Relaxed structures from a DFT study of Ar on Ru's site at the basal ⟨a⟩ edge dislocation in Ru (P63/mmc)

They can include metastable forms and reference structures, such as a clean host or a free molecule. Learned potentials proposed many of the starting structures, and made any amorphous part.

The defect in the dipole's cell (ArRu743), relaxed in PBEsol with the first 494 atoms held:
744
Lattice="41.8698 0 0 0.0729 25.5336 2.3305 0 0 9.3219" pbc="T T T"
Ru 9.901 5.577 0.554
Ru 4.471 1.298 0.74
Ru 15.733 1.311 0.733
Ru 7.262 1.406 0.698
Ru 10.095 1.443 0.69
Ru 12.938 1.419 0.696
Ru 4.173 5.471 0.749
Ru 16.022 5.474 0.738
Ru 7.103 5.578 0.681
Ru 13.245 5.621 0.669
Ru 35.215 0.752 0.82
Ru 37.989 0.869 0.803
Ru 40.768 1.008 0.784
Ru 1.676 1.15 0.764
Ru 18.534 1.159 0.763
Ru 29.698 4.915 0.788
Ru 32.416 4.92 0.789
Ru 26.981 4.971 0.786
Ru 35.134 4.976 0.785
Ru 24.264 5.072 0.781
Ru 37.849 5.077 0.781
Ru 21.541 5.201 0.775
Ru 40.57 5.202 0.775
Ru 1.43 5.335 0.768
Ru 18.815 5.339 0.767
Ru 8.628 3.496 1.405
Ru 11.547 3.532 1.365
Ru 0.19 3.17 1.537
Ru 20.036 3.173 1.536
Ru 2.963 3.311 1.514
Ru 17.249 3.324 1.504
Ru 5.788 3.47 1.456
Ru 14.428 3.473 1.461
Ru 31.063 7.032 1.546
Ru 25.691 7.139 1.548
Ru 28.376 7.061 1.546
Ru 33.751 7.065 1.547
Ru 36.436 7.144 1.549
Ru 36.339 11.405 1.531
Ru 38.963 11.541 1.546
Ru 38.817 15.85 1.534
Ru 31.051 2.791 1.58
Ru 33.801 2.825 1.576
Ru 36.548 2.911 1.566
Ru 22.799 3.031 1.552
Ru 39.3 3.033 1.553
Ru 23.013 7.254 1.551
Ru 39.115 7.257 1.551
Ru 20.35 7.39 1.56
Ru 41.782 7.389 1.557
Ru 2.553 7.53 1.575
Ru 17.712 7.539 1.58
Ru 5.15 7.698 1.622
Ru 15.136 7.723 1.636
Ru 41.578 11.687 1.561
Ru 2.316 11.837 1.58
Ru 17.971 11.848 1.583
Ru 4.92 11.984 1.602
Ru 15.368 11.998 1.605
Ru 7.533 12.089 1.621
Ru 10.146 12.115 1.636
Ru 12.755 12.094 1.623
Ru 41.43 16 1.55
Ru 2.19 16.139 1.56
Ru 4.835 16.262 1.568
Ru 7.493 16.35 1.574
Ru 15.468 16.273 1.569
Ru 10.153 16.38 1.577
Ru 12.812 16.356 1.575
Ru 7.663 7.888 1.708
Ru 12.62 7.874 1.74
Ru 10.159 7.818 1.769
Ru 11.422 5.6 2.842
Ru 8.68 5.588 2.918
Ru 8.665 1.425 3.028
Ru 11.523 1.447 3.008
Ru 14.332 1.374 3.049
Ru 5.598 5.536 3.048
Ru 36.601 0.806 3.144
Ru 39.378 0.937 3.123
Ru 0.287 1.079 3.105
Ru 19.927 1.083 3.104
Ru 3.072 1.224 3.084
Ru 17.135 1.235 3.081
Ru 5.876 1.366 3.051
Ru 28.34 4.937 3.118
Ru 31.057 4.91 3.119
Ru 33.775 4.941 3.117
Ru 25.622 5.018 3.114
Ru 36.492 5.023 3.114
Ru 22.904 5.135 3.109
Ru 39.209 5.138 3.109
Ru 0.062 5.268 3.103
Ru 20.179 5.269 3.102
Ru 2.804 5.402 3.094
Ru 17.424 5.408 3.087
Ru 14.637 5.551 3.055
Ru 33.728 9.185 3.083
Ru 36.386 9.271 3.089
Ru 39.031 9.393 3.096
Ru 20.483 9.535 3.108
Ru 41.662 9.532 3.106
Ru 2.405 9.682 3.123
Ru 17.877 9.694 3.126
Ru 38.906 13.695 3.076
Ru 41.514 13.845 3.095
Ru 2.259 13.991 3.11
Ru 4.883 14.128 3.126
Ru 15.413 14.139 3.127
Ru 7.516 14.218 3.138
Ru 12.781 14.225 3.141
Ru 10.149 14.255 3.145
Ru 38.666 18.003 3.083
Ru 41.309 18.143 3.099
Ru 2.106 18.274 3.105
Ru 4.784 18.389 3.108
Ru 15.529 18.399 3.109
Ru 7.47 18.469 3.11
Ru 10.157 18.503 3.111
Ru 12.845 18.476 3.11
Ru 38.25 22.219 3.148
Ru 41.029 22.362 3.119
Ru 1.918 22.499 3.104
Ru 4.67 22.621 3.091
Ru 15.664 22.633 3.09
Ru 7.418 22.709 3.08
Ru 10.166 22.745 3.076
Ru 12.916 22.717 3.08
Ru 4.992 9.849 3.151
Ru 15.295 9.866 3.158
Ru 7.577 9.971 3.202
Ru 10.145 9.992 3.228
Ru 12.716 9.982 3.209
Ru 10.095 3.496 3.707
Ru 12.965 3.523 3.729
Ru 4.374 3.387 3.818
Ru 15.847 3.402 3.819
Ru 7.219 3.535 3.766
Ru 6.004 24.78 3.836
Ru 14.339 24.794 3.835
Ru 8.776 24.852 3.818
Ru 11.563 24.857 3.816
Ru 32.426 2.8 3.909
Ru 35.174 2.863 3.902
Ru 24.178 2.965 3.89
Ru 37.924 2.969 3.89
Ru 21.42 3.101 3.875
Ru 40.679 3.101 3.876
Ru 1.574 3.241 3.858
Ru 18.645 3.248 3.851
Ru 29.719 7.038 3.877
Ru 32.407 7.041 3.877
Ru 27.032 7.095 3.877
Ru 35.094 7.098 3.878
Ru 24.351 7.192 3.88
Ru 37.776 7.198 3.88
Ru 21.679 7.32 3.885
Ru 40.451 7.322 3.884
Ru 1.236 7.458 3.894
Ru 19.028 7.463 3.896
Ru 3.858 7.61 3.922
Ru 16.419 7.627 3.931
Ru 37.652 11.47 3.869
Ru 40.271 11.614 3.884
Ru 1.012 11.762 3.901
Ru 3.618 11.914 3.922
Ru 16.671 11.926 3.925
Ru 6.225 12.043 3.942
Ru 14.065 12.057 3.946
Ru 40.121 15.926 3.873
Ru 0.873 16.07 3.886
Ru 3.511 16.205 3.895
Ru 16.792 16.215 3.895
Ru 6.163 16.311 3.901
Ru 14.141 16.321 3.902
Ru 8.823 16.374 3.906
Ru 11.482 16.376 3.906
Ru 39.795 20.197 3.889
Ru 0.649 20.329 3.881
Ru 3.369 20.455 3.876
Ru 6.086 20.557 3.871
Ru 8.803 20.618 3.868
Ru 11.521 20.618 3.868
Ru 14.239 20.567 3.871
Ru 36.747 24.236 3.919
Ru 39.541 24.381 3.892
Ru 0.451 24.524 3.873
Ru 3.228 24.663 3.855
Ru 17.116 24.674 3.852
Ru 6.408 7.809 3.983
Ru 13.884 7.835 4.021
Ru 8.841 12.116 3.961
Ru 11.449 12.112 3.962
Ru 8.9 7.882 4.086
Ru 11.399 7.853 4.086
Ru 10.269 5.571 5.209
Ru 13.051 5.58 5.301
Ru 40.768 1.008 5.445
Ru 1.677 1.151 5.426
Ru 18.533 1.158 5.423
Ru 4.471 1.296 5.399
Ru 15.732 1.314 5.398
Ru 7.263 1.408 5.362
Ru 10.099 1.441 5.35
Ru 12.938 1.415 5.354
Ru 29.699 4.918 5.45
Ru 32.417 4.917 5.449
Ru 26.981 4.971 5.446
Ru 35.133 4.976 5.447
Ru 24.264 5.072 5.442
Ru 37.85 5.078 5.442
Ru 21.542 5.2 5.436
Ru 40.57 5.203 5.437
Ru 1.424 5.335 5.429
Ru 18.805 5.34 5.428
Ru 4.2 5.466 5.408
Ru 16.055 5.485 5.403
Ru 6.974 5.611 5.356
Ru 35.058 9.222 5.416
Ru 37.711 9.328 5.423
Ru 40.349 9.462 5.431
Ru 1.101 9.605 5.444
Ru 19.177 9.613 5.447
Ru 37.604 13.618 5.395
Ru 40.21 13.77 5.416
Ru 0.951 13.918 5.433
Ru 3.57 14.062 5.449
Ru 39.986 18.074 5.423
Ru 0.77 18.21 5.434
Ru 3.444 18.335 5.437
Ru 6.126 18.435 5.439
Ru 14.188 18.442 5.44
Ru 8.813 18.493 5.441
Ru 11.502 18.498 5.441
Ru 0.54 22.431 5.442
Ru 3.295 22.563 5.428
Ru 17.041 22.574 5.428
Ru 6.044 22.671 5.416
Ru 8.793 22.734 5.408
Ru 11.54 22.739 5.406
Ru 14.29 22.681 5.415
Ru 35.215 0.753 5.481
Ru 37.99 0.869 5.463
Ru 3.703 9.761 5.466
Ru 16.585 9.782 5.469
Ru 6.28 9.925 5.505
Ru 14.003 9.938 5.516
Ru 16.725 14.076 5.45
Ru 6.198 14.183 5.463
Ru 8.833 14.246 5.474
Ru 14.098 14.19 5.466
Ru 11.465 14.251 5.474
Ru 39.644 22.291 5.46
Ru 8.864 9.995 5.552
Ru 11.425 9.997 5.553
Ru 8.654 3.524 6.037
Ru 5.778 3.46 6.131
Ru 11.563 3.492 6.06
Ru 14.411 3.491 6.104
Ru 10.173 24.868 6.145
Ru 31.052 2.791 6.241
Ru 33.8 2.825 6.238
Ru 36.549 2.911 6.227
Ru 22.8 3.03 6.213
Ru 39.301 3.033 6.214
Ru 0.189 3.17 6.199
Ru 20.034 3.174 6.195
Ru 2.968 3.313 6.171
Ru 17.253 3.323 6.17
Ru 31.063 7.032 6.207
Ru 25.691 7.139 6.209
Ru 28.375 7.061 6.207
Ru 33.75 7.065 6.208
Ru 36.436 7.144 6.209
Ru 23.013 7.254 6.212
Ru 39.115 7.258 6.212
Ru 20.35 7.39 6.219
Ru 41.782 7.389 6.219
Ru 2.556 7.528 6.234
Ru 17.717 7.541 6.242
Ru 36.338 11.404 6.192
Ru 38.963 11.541 6.207
Ru 41.578 11.687 6.222
Ru 2.316 11.837 6.241
Ru 17.971 11.849 6.244
Ru 38.818 15.85 6.194
Ru 41.43 15.999 6.211
Ru 2.19 16.139 6.221
Ru 4.835 16.262 6.229
Ru 7.493 16.349 6.235
Ru 15.468 16.273 6.23
Ru 10.152 16.38 6.238
Ru 12.812 16.356 6.235
Ru 38.414 20.13 6.224
Ru 41.158 20.264 6.215
Ru 2.01 20.394 6.209
Ru 4.727 20.509 6.204
Ru 15.597 20.52 6.204
Ru 7.445 20.594 6.2
Ru 10.162 20.626 6.198
Ru 12.879 20.6 6.2
Ru 38.146 24.308 6.234
Ru 40.931 24.453 6.213
Ru 1.84 24.595 6.194
Ru 18.507 24.604 6.193
Ru 4.617 24.726 6.174
Ru 15.727 24.736 6.174
Ru 7.388 24.823 6.159
Ru 12.949 24.831 6.153
Ru 5.148 7.696 6.282
Ru 15.139 7.734 6.302
Ru 4.92 11.984 6.263
Ru 15.369 11.998 6.266
Ru 7.533 12.088 6.28
Ru 10.145 12.115 6.297
Ru 12.755 12.094 6.286
Ru 10.139 7.82 6.431
Ru 7.669 7.877 6.381
Ru 12.633 7.89 6.387
Ru 8.727 5.606 7.514
Ru 11.46 5.591 7.553
Ru 3.073 1.223 7.745
Ru 17.135 1.237 7.741
Ru 5.872 1.363 7.715
Ru 8.673 1.441 7.674
Ru 11.529 1.432 7.689
Ru 14.325 1.382 7.705
Ru 5.578 5.539 7.727
Ru 14.614 5.551 7.693
Ru 33.728 9.184 7.744
Ru 38.906 13.695 7.737
Ru 38.669 18.001 7.742
Ru 7.418 22.709 7.742
Ru 10.167 22.744 7.737
Ru 12.915 22.716 7.74
Ru 36.601 0.808 7.803
Ru 39.378 0.937 7.785
Ru 0.286 1.079 7.766
Ru 19.926 1.083 7.765
Ru 28.34 4.937 7.779
Ru 31.057 4.91 7.78
Ru 33.775 4.941 7.779
Ru 25.622 5.018 7.775
Ru 36.492 5.023 7.775
Ru 22.904 5.135 7.77
Ru 39.209 5.138 7.77
Ru 0.06 5.268 7.764
Ru 20.178 5.269 7.763
Ru 2.807 5.401 7.752
Ru 17.427 5.41 7.752
Ru 36.386 9.271 7.75
Ru 39.031 9.393 7.757
Ru 20.483 9.535 7.768
Ru 41.662 9.532 7.768
Ru 2.405 9.682 7.783
Ru 17.878 9.694 7.788
Ru 4.992 9.846 7.812
Ru 15.296 9.871 7.82
Ru 41.515 13.844 7.756
Ru 2.259 13.991 7.771
Ru 4.883 14.127 7.786
Ru 15.413 14.14 7.789
Ru 7.516 14.219 7.8
Ru 12.781 14.225 7.801
Ru 10.149 14.255 7.806
Ru 41.309 18.143 7.761
Ru 2.105 18.275 7.767
Ru 4.785 18.389 7.769
Ru 15.53 18.399 7.77
Ru 7.469 18.47 7.771
Ru 10.158 18.503 7.772
Ru 12.845 18.476 7.771
Ru 38.255 22.221 7.804
Ru 41.028 22.362 7.781
Ru 1.919 22.499 7.765
Ru 4.671 22.622 7.751
Ru 15.664 22.633 7.752
Ru 7.572 9.978 7.861
Ru 10.147 9.992 7.889
Ru 12.711 9.979 7.872
Ru 7.233 3.523 8.403
Ru 10.09 3.501 8.373
Ru 12.978 3.547 8.415
Ru 21.419 3.101 8.536
Ru 40.678 3.101 8.538
Ru 1.576 3.241 8.517
Ru 18.647 3.249 8.515
Ru 4.365 3.387 8.488
Ru 15.836 3.402 8.469
Ru 29.719 7.039 8.538
Ru 32.407 7.04 8.538
Ru 27.032 7.094 8.539
Ru 35.094 7.1 8.539
Ru 24.351 7.193 8.541
Ru 37.776 7.197 8.541
Ru 21.679 7.32 8.545
Ru 40.451 7.322 8.545
Ru 37.652 11.469 8.53
Ru 40.271 11.614 8.545
Ru 40.12 15.926 8.534
Ru 0.873 16.071 8.547
Ru 39.789 20.197 8.549
Ru 0.649 20.33 8.542
Ru 3.37 20.455 8.537
Ru 6.086 20.557 8.532
Ru 8.803 20.615 8.529
Ru 11.521 20.622 8.529
Ru 14.238 20.566 8.532
Ru 0.45 24.524 8.534
Ru 3.229 24.663 8.515
Ru 17.116 24.675 8.513
Ru 6.003 24.781 8.498
Ru 8.778 24.85 8.479
Ru 14.338 24.793 8.495
Ru 11.565 24.858 8.479
Ru 32.425 2.8 8.572
Ru 35.175 2.863 8.563
Ru 24.178 2.964 8.551
Ru 37.923 2.969 8.551
Ru 1.237 7.458 8.554
Ru 19.03 7.463 8.559
Ru 3.858 7.607 8.583
Ru 16.42 7.631 8.595
Ru 1.012 11.762 8.562
Ru 3.618 11.912 8.583
Ru 16.671 11.928 8.587
Ru 6.224 12.047 8.604
Ru 8.841 12.112 8.62
Ru 11.449 12.118 8.625
Ru 14.064 12.053 8.607
Ru 3.511 16.204 8.556
Ru 16.792 16.216 8.557
Ru 6.163 16.312 8.562
Ru 14.141 16.32 8.564
Ru 8.823 16.373 8.567
Ru 11.483 16.377 8.567
Ru 36.747 24.234 8.578
Ru 39.541 24.382 8.554
Ru 6.411 7.811 8.66
Ru 13.888 7.837 8.66
Ru 8.905 7.877 8.739
Ru 11.405 7.865 8.753
Ru 35.058 9.221 10.077
Ru 37.71 9.328 10.084
Ru 40.349 9.461 10.092
Ru 1.102 9.605 10.105
Ru 19.177 9.613 10.107
Ru 3.701 9.763 10.126
Ru 16.581 9.779 10.133
Ru 37.604 13.62 10.057
Ru 40.21 13.77 10.077
Ru 0.951 13.918 10.094
Ru 3.57 14.063 10.11
Ru 16.725 14.075 10.112
Ru 6.198 14.181 10.124
Ru 8.833 14.248 10.134
Ru 11.465 14.249 10.136
Ru 14.098 14.192 10.126
Ru 39.985 18.074 10.086
Ru 0.77 18.21 10.094
Ru 3.444 18.335 10.098
Ru 6.126 18.434 10.101
Ru 14.188 18.444 10.101
Ru 8.813 18.495 10.102
Ru 11.502 18.497 10.102
Ru 39.642 22.291 10.123
Ru 0.54 22.431 10.102
Ru 3.295 22.563 10.089
Ru 17.041 22.575 10.089
Ru 6.044 22.671 10.077
Ru 8.793 22.735 10.068
Ru 11.541 22.739 10.069
Ru 14.289 22.68 10.076
Ru 6.283 9.923 10.167
Ru 14.004 9.938 10.177
Ru 8.863 10.001 10.21
Ru 11.424 9.991 10.218
Ru 4.617 24.724 10.837
Ru 15.725 24.739 10.833
Ru 7.392 24.823 10.816
Ru 12.953 24.833 10.817
Ru 10.167 24.869 10.807
Ru 38.411 20.131 10.888
Ru 41.159 20.264 10.876
Ru 2.01 20.394 10.87
Ru 4.728 20.509 10.865
Ru 15.597 20.52 10.865
Ru 7.445 20.593 10.861
Ru 10.162 20.626 10.859
Ru 12.88 20.6 10.861
Ru 38.145 24.309 10.896
Ru 40.932 24.453 10.874
Ru 1.84 24.595 10.855
Ru 18.506 24.604 10.854
Ru 26.887 0.735 0.82
Ru 29.661 0.674 0.834
Ru 32.445 0.688 0.834
Ru 24.105 0.864 0.806
Ru 21.32 1.01 0.785
Ru 31.055 15.527 1.434
Ru 28.436 11.296 1.515
Ru 31.071 11.271 1.512
Ru 33.706 11.315 1.519
Ru 25.802 11.386 1.53
Ru 23.18 11.526 1.547
Ru 28.484 15.496 1.453
Ru 25.926 15.627 1.514
Ru 33.629 15.568 1.464
Ru 36.216 15.694 1.509
Ru 23.333 15.824 1.541
Ru 28.305 2.814 1.576
Ru 25.558 2.901 1.567
Ru 20.572 11.687 1.565
Ru 20.733 16.003 1.553
Ru 18.11 16.149 1.564
Ru 31.018 17.687 2.882
Ru 28.458 13.418 3.034
Ru 31.07 13.408 3.023
Ru 33.684 13.443 3.039
Ru 28.557 17.617 2.968
Ru 33.529 17.655 2.976
Ru 36.053 17.846 3.042
Ru 25.501 0.793 3.147
Ru 22.714 0.935 3.125
Ru 28.407 9.173 3.082
Ru 31.068 9.151 3.08
Ru 25.751 9.255 3.088
Ru 23.106 9.383 3.096
Ru 25.841 13.514 3.057
Ru 36.297 13.554 3.056
Ru 23.241 13.68 3.076
Ru 20.641 13.844 3.096
Ru 18.032 14 3.113
Ru 26.015 17.793 3.123
Ru 23.484 17.98 3.087
Ru 20.86 18.145 3.105
Ru 18.205 18.285 3.109
Ru 21.183 22.365 3.124
Ru 18.418 22.508 3.107
Ru 28.271 0.697 3.157
Ru 31.058 0.668 3.163
Ru 33.834 0.716 3.157
Ru 32.632 22.03 3.221
Ru 26.796 22.076 3.208
Ru 35.455 22.075 3.185
Ru 23.961 22.22 3.159
Ru 29.706 21.969 3.281
Ru 29.755 11.274 3.845
Ru 32.387 11.284 3.846
Ru 29.788 15.517 3.765
Ru 32.347 15.522 3.779
Ru 27.2 15.577 3.791
Ru 34.928 15.619 3.819
Ru 29.679 2.793 3.91
Ru 26.932 2.855 3.903
Ru 27.118 11.343 3.852
Ru 24.489 11.45 3.871
Ru 35.023 11.354 3.856
Ru 21.875 11.607 3.886
Ru 19.27 11.768 3.904
Ru 24.621 15.739 3.858
Ru 37.513 15.775 3.854
Ru 22.031 15.918 3.883
Ru 19.422 16.076 3.89
Ru 25.187 20.075 3.939
Ru 37.055 20.059 3.906
Ru 22.394 20.196 3.9
Ru 19.676 20.338 3.886
Ru 16.954 20.466 3.878
Ru 33.969 24.136 3.948
Ru 25.49 24.223 3.927
Ru 22.685 24.38 3.897
Ru 19.9 24.529 3.873
Ru 27.953 19.895 3.969
Ru 34.172 19.963 3.956
Ru 28.302 24.102 3.956
Ru 31.141 24.085 3.951
Ru 31.401 19.936 4.057
Ru 29.771 17.674 5.196
Ru 32.277 17.635 5.256
Ru 27.297 17.662 5.322
Ru 34.779 17.743 5.328
Ru 21.32 1.009 5.446
Ru 27.078 9.21 5.414
Ru 29.738 9.156 5.412
Ru 32.399 9.16 5.413
Ru 24.427 9.318 5.423
Ru 21.792 9.456 5.432
Ru 29.766 13.406 5.354
Ru 32.376 13.417 5.363
Ru 27.148 13.469 5.373
Ru 34.994 13.491 5.377
Ru 24.538 13.593 5.396
Ru 21.941 13.761 5.419
Ru 19.337 13.924 5.436
Ru 24.794 17.901 5.4
Ru 37.354 17.925 5.4
Ru 22.18 18.071 5.43
Ru 19.539 18.218 5.439
Ru 16.868 18.346 5.439
Ru 19.801 22.438 5.447
Ru 26.892 0.735 5.48
Ru 29.663 0.671 5.493
Ru 32.448 0.69 5.494
Ru 24.106 0.864 5.465
Ru 25.39 22.132 5.524
Ru 36.864 22.148 5.486
Ru 22.571 22.289 5.468
Ru 28.271 21.969 5.557
Ru 31.204 22.022 5.566
Ru 34.032 22.026 5.55
Ru 28.496 15.533 6.106
Ru 31.057 15.528 6.095
Ru 33.637 15.557 6.128
Ru 28.307 2.816 6.237
Ru 25.558 2.9 6.227
Ru 28.437 11.299 6.176
Ru 31.07 11.277 6.175
Ru 33.706 11.313 6.181
Ru 25.803 11.389 6.19
Ru 23.181 11.527 6.209
Ru 20.572 11.688 6.226
Ru 25.911 15.631 6.157
Ru 36.22 15.695 6.17
Ru 23.333 15.83 6.205
Ru 20.731 16 6.218
Ru 18.109 16.15 6.224
Ru 35.658 19.997 6.246
Ru 23.788 20.126 6.246
Ru 21.04 20.269 6.224
Ru 18.315 20.404 6.212
Ru 24.088 24.298 6.24
Ru 21.294 24.455 6.216
Ru 26.624 19.974 6.307
Ru 26.913 24.137 6.276
Ru 29.722 24.096 6.268
Ru 32.568 24.105 6.287
Ru 35.36 24.178 6.26
Ru 29.942 19.929 6.416
Ru 32.691 19.933 6.383
Ru 28.608 17.712 7.461
Ru 31.057 17.667 7.578
Ru 33.536 17.658 7.622
Ru 26.055 17.757 7.637
Ru 28.408 9.175 7.744
Ru 31.067 9.153 7.742
Ru 28.458 13.427 7.694
Ru 31.067 13.415 7.687
Ru 33.685 13.444 7.7
Ru 25.847 13.528 7.718
Ru 36.298 13.553 7.717
Ru 23.245 13.682 7.739
Ru 36.06 17.843 7.709
Ru 28.28 0.694 7.821
Ru 31.051 0.674 7.832
Ru 33.836 0.719 7.816
Ru 25.497 0.796 7.803
Ru 22.713 0.935 7.785
Ru 25.751 9.258 7.75
Ru 23.108 9.384 7.759
Ru 20.641 13.844 7.758
Ru 18.033 14.001 7.773
Ru 23.491 17.986 7.754
Ru 20.866 18.147 7.77
Ru 18.207 18.284 7.77
Ru 35.464 22.081 7.836
Ru 23.973 22.218 7.815
Ru 21.183 22.364 7.789
Ru 18.42 22.508 7.767
Ru 26.819 22.029 7.881
Ru 32.606 22.016 7.909
Ru 29.77 22.061 7.88
Ru 32.344 15.527 8.436
Ru 29.757 15.552 8.42
Ru 27.12 11.337 8.511
Ru 29.753 11.291 8.502
Ru 32.387 11.287 8.506
Ru 35.023 11.353 8.518
Ru 24.492 11.465 8.53
Ru 21.877 11.607 8.548
Ru 27.212 15.566 8.471
Ru 34.928 15.617 8.485
Ru 24.639 15.748 8.527
Ru 37.513 15.775 8.514
Ru 22.04 15.915 8.538
Ru 19.673 20.337 8.549
Ru 16.954 20.466 8.538
Ru 19.899 24.53 8.534
Ru 29.678 2.796 8.57
Ru 26.932 2.851 8.563
Ru 19.27 11.767 8.565
Ru 19.425 16.077 8.552
Ru 34.256 19.942 8.606
Ru 25.126 20.033 8.583
Ru 28.444 20.064 8.557
Ru 37.038 20.064 8.566
Ru 22.417 20.199 8.559
Ru 28.307 24.106 8.619
Ru 31.158 24.107 8.623
Ru 33.967 24.134 8.604
Ru 25.496 24.223 8.578
Ru 22.688 24.38 8.556
Ru 31.132 19.969 8.729
Ru 32.242 17.63 9.891
Ru 29.776 17.656 9.901
Ar 27.374 18.203 9.907
Ru 29.765 13.403 10.018
Ru 32.376 13.414 10.021
Ru 27.146 13.474 10.033
Ru 34.993 13.494 10.04
Ru 34.778 17.757 10.011
Ru 27.078 9.224 10.075
Ru 29.737 9.155 10.071
Ru 32.398 9.16 10.073
Ru 24.426 9.315 10.082
Ru 21.791 9.457 10.093
Ru 24.541 13.596 10.06
Ru 21.941 13.762 10.078
Ru 19.338 13.924 10.097
Ru 24.776 17.878 10.078
Ru 37.352 17.923 10.058
Ru 22.215 18.072 10.092
Ru 19.536 18.217 10.097
Ru 16.868 18.345 10.101
Ru 22.571 22.292 10.132
Ru 19.797 22.438 10.106
Ru 28.293 22 10.247
Ru 34.047 22.018 10.191
Ru 25.347 22.151 10.154
Ru 36.861 22.151 10.151
Ru 31.185 22.034 10.256
Ru 35.652 20.004 10.917
Ru 23.784 20.127 10.907
Ru 21.033 20.265 10.882
Ru 18.314 20.404 10.873
Ru 32.573 24.115 10.942
Ru 26.899 24.155 10.924
Ru 35.358 24.179 10.921
Ru 24.081 24.308 10.9
Ru 21.292 24.456 10.876
Ru 32.708 19.935 10.999
Ru 26.484 20.06 11.013
Ru 29.721 24.073 10.966
Ru 29.956 19.93 11.105
